Relaxed surfaces of Ag2InAlTe4 (I-4)

Miller indices refer to the conventional cell with roughly a = 6.5 Å, c = 12.6 Å. A slab's termination, or an adsorbate's site, needn't be the most stable one. Unless it was free, the lattice is the bulk crystal's, which may come from another functional.

A (101) slab (6 Ag, 3 Al, 3 In and 12 Te atoms), relaxed in r2SCAN+rVV10 with the first 11 atoms held:
24
Lattice="6.4067 0 0 -3.2033 6.979 0 0 0 30.6844" pbc="T T F"
Ag 3.203 2.754 12.101
Te 4.886 0.68 12.892
In 0 5.509 13.524
Te 1.548 3.297 14.275
Al 0 1.284 14.947
Te -1.682 6.238 15.642
Ag 3.203 4.038 16.369
Te 4.859 1.901 16.977
Ag 0 6.793 17.792
Te 1.682 4.718 18.584
In 0 2.568 19.215
Te -1.558 3.615 7.257
Te 1.616 6.105 8.312
In 3.621 1.587 8.582
Al -0.011 4.253 9.222
Te 1.381 2.136 10.079
Ag 3.012 6.829 10.575
Te -1.541 4.859 11.286
Te 1.515 0.307 19.933
Al 3.127 5.307 20.722
Te 4.58 3.15 21.284
Ag 3.604 0.472 21.644
Ag 0.12 4.595 22.326
Te 2.214 6.005 23.037

A (110) slab (12 Ag, 6 Al, 6 In and 24 Te atoms), relaxed in r2SCAN+rVV10:
48
Lattice="9.0604 0 0 0 12.4008 0 0 0 27.9906" pbc="T T F"
Te 7.048 4.461 7.232
Te 2.523 10.538 7.2
Ag 1.184 0.114 8.265
Te 0.42 8.601 8.535
Te 4.709 1.282 8.85
In 8.064 6.175 9.017
Al 6.583 2.961 9.289
Te 4.602 7.705 9.444
Al 2.68 9.492 9.559
Te 9.049 1.908 9.772
Ag 2.829 2.652 10.186
Ag 7.174 8.63 10.204
Ag 4.478 0.341 11.391
Te 6.646 4.418 11.586
Ag 8.739 6.283 11.653
Te 2.141 4.754 11.821
In 4.523 6.28 11.821
Te 2.411 10.856 11.77
Te 6.742 10.872 11.809
In 0.046 12.384 11.787
Te 4.361 1.664 13.849
Te 8.926 7.84 13.877
Ag 6.789 3.003 14.007
Al 2.239 3.241 13.992
Ag 2.271 9.204 13.983
Al 6.822 9.442 13.999
Te 0.135 1.639 14.114
Te 4.699 7.864 14.142
In 4.537 0.08 16.17
Te 2.319 4.671 16.182
Te 6.65 4.655 16.221
In 9.014 6.184 16.203
Te 6.92 10.954 16.17
Ag 0.322 0.082 16.337
Te 2.414 10.619 16.405
Ag 4.583 6.542 16.6
Ag 1.886 2.43 17.787
Ag 6.231 8.852 17.805
Te 0.012 8.108 18.219
Al 6.38 3.291 18.431
Te 4.458 1.504 18.547
Al 2.478 9.161 18.701
In 0.996 12.375 18.973
Te 4.352 7.483 19.141
Te 8.641 2.401 19.456
Ag 7.876 6.314 19.725
Te 6.538 4.337 20.791
Te 2.012 10.661 20.759

A (101) slab (6 Ag, 3 Al, 3 In and 12 Te atoms), relaxed in r2SCAN+rVV10 with the first 12 atoms held:
24
Lattice="6.4067 0 0 -3.2033 6.979 0 0 0 30.7488" pbc="T T F"
Al 0 1.284 11.469
Te -1.682 6.238 12.165
Ag 3.203 4.038 12.892
Te 4.859 1.901 13.499
Ag 0 6.793 14.315
Te 1.682 4.718 15.106
In 0 2.568 15.738
Te 1.548 0.356 16.489
Al 3.203 5.322 17.161
Te 4.724 3.297 17.857
Ag 3.203 1.098 18.584
Te 1.655 5.939 19.191
Te -1.082 4.741 7.469
Ag 3.355 6.247 8.296
Ag 3.551 3.376 9.008
Te 4.762 0.789 9.467
In -0.115 5.511 9.943
Te 1.506 3.349 10.81
Ag -0.164 4.011 20.084
Te 1.529 1.821 20.685
In 3.219 6.504 21.465
Al 3.628 2.178 22.111
Te -1.577 4.432 22.431
Te 4.618 0.271 23.436

A (102) slab (10 Ag, 5 Al, 5 In and 20 Te atoms), relaxed in r2SCAN+rVV10 with the first 8 atoms held:
40
Lattice="6.4067 0 0 0 17.8315 0 0 0 23.5053" pbc="T T F"
Te 1.655 6.404 11.655
Te 1.682 1.947 11.85
Ag 0 4.166 11.762
Ag 0 8.624 11.762
Te 1.521 10.94 11.775
Al 0 13.082 11.762
Te 1.548 15.204 11.768
In 0 17.54 11.762
Te 1.78 15.675 6.878
Te 1.535 1.977 7.035
Te 1.867 11.031 7.013
Te 1.82 6.448 7.366
Ag 0.739 13.359 7.938
Al 0.538 17.575 7.916
Ag 0.548 8.874 7.951
In 0.415 4.227 8.164
Ag 2.918 15.177 9.336
Ag 3.019 1.807 9.404
In 3.145 10.992 9.405
Te 4.856 17.504 9.415
Te 4.751 8.628 9.548
Al 3.246 6.522 9.553
Te 4.923 13.188 9.597
Te 4.554 4.203 9.673
Te 4.816 13.178 13.867
Te 4.784 3.953 14.005
In 3.247 6.241 13.974
Te 4.73 8.678 13.979
Te 4.733 17.508 14.013
Al 3.178 1.82 14.091
Ag 3.061 11.009 14.098
Ag 2.799 15.428 14.238
Al 0.419 8.58 15.414
Ag 0.607 3.979 15.565
In 0.538 13.092 15.605
Ag 0.648 17.328 15.55
Te 1.61 6.473 16.247
Te 1.973 1.788 16.319
Te 1.565 10.626 16.453
Te 1.796 15.137 16.771

A (211) slab (8 Ag, 4 Al, 4 In and 16 Te atoms), relaxed in r2SCAN+rVV10 with the first 12 atoms held:
32
Lattice="7.679 0 0 -0.3386 11.872 0 0 0 25.1863" pbc="T T F"
Te 2.317 9.286 10.756
In 7.34 10.143 11.007
Te 1.082 4.951 11.293
Ag 6.173 5.898 11.705
Te 7.64 0.896 11.988
Ag 5.006 1.652 12.403
Te 5.976 8.459 12.783
Al 3.501 9.279 13.101
Te 4.99 4.176 13.548
In 2.334 5.034 13.799
Te 3.416 11.713 14.085
Ag 1.167 0.788 14.497
Te 0.866 6.668 6.793
Te -0.014 2.465 7.975
Al 6.732 7.544 8.182
Te 6.399 10.134 8.378
In 5.456 3.622 9.008
Te 4.71 6.239 9.273
Ag 1.742 6.89 9.336
Ag 4.07 10.956 9.49
Te 3.645 1.713 9.928
Al 1.137 2.522 10.274
Te 2.095 7.715 14.693
Te 0.799 3.383 15.4
Ag 6.929 8.425 15.413
In 5.795 0.269 15.927
Al 6.063 4.371 16.003
Ag 4.283 7.297 16.094
Te 0.016 10.851 16.52
Ag 2.853 2.821 16.9
Te 6.417 6.499 17.369
Te 5.317 2.423 17.653
